Relaxed structures from a DFT study of PH3 adsorbed on bare GaAs(110)

They can include metastable forms and reference structures, such as a clean host or a free molecule. Learned potentials proposed many of the starting structures, and made any amorphous part.

A slab (As30Ga30H3P), relaxed in r2SCAN+rVV10 with the first 24 atoms held:
64
Lattice="11.9803 0 0 0 11.2952 0 0 0 25" pbc="T T F"
As 1.997 1.584 5
As 5.99 1.583 5.001
As 9.984 1.584 5
As 1.997 7.231 5
As 5.99 7.231 5
As 9.984 7.231 5
Ga 0 0.397 5.671
Ga 3.993 0.396 5.671
Ga 7.987 0.396 5.671
Ga 0 6.044 5.671
Ga 3.993 6.044 5.671
Ga 7.987 6.044 5.671
Ga 1.996 2.787 7.159
Ga 5.99 2.787 7.159
Ga 9.984 2.787 7.159
As 0 4.211 7.239
As 3.993 4.21 7.239
As 7.987 4.21 7.239
Ga 1.997 8.434 7.158
Ga 5.99 8.434 7.159
Ga 9.984 8.434 7.158
As 0 9.858 7.238
As 3.994 9.858 7.238
As 7.987 9.858 7.238
As 1.995 1.429 9.231
As 5.989 1.429 9.23
As 9.984 1.429 9.23
Ga 3.992 5.649 9.23
Ga 7.986 5.641 9.233
Ga 0.003 5.651 9.229
As 1.998 7.085 9.232
As 5.991 7.079 9.232
As 9.983 7.077 9.23
Ga 3.994 11.29 9.235
Ga 7.986 11.292 9.236
Ga 11.978 11.29 9.235
As 3.997 4.205 11.215
As 7.985 4.19 11.218
As 11.977 4.212 11.215
As 3.998 9.861 11.237
As 7.988 9.88 11.226
As 11.975 9.862 11.238
Ga 1.995 2.794 11.294
Ga 5.987 2.767 11.31
Ga 9.989 2.776 11.303
Ga 1.996 8.445 11.3
Ga 6.004 8.445 11.294
Ga 9.968 8.444 11.29
Ga -0.001 0.414 12.798
Ga 3.999 0.41 12.799
Ga 0.006 6.04 12.782
Ga 3.975 6.033 12.779
Ga 7.98 6.021 12.776
Ga 7.996 0.254 12.995
As 5.983 7.207 13.442
As 9.975 7.213 13.442
As 1.999 1.597 13.456
As 5.992 1.59 13.461
As 9.992 1.605 13.453
As 1.993 7.235 13.463
P 8.071 10.261 15.113
H 7.124 9.26 15.414
H 9.26 9.608 15.488
H 7.896 11.124 16.213
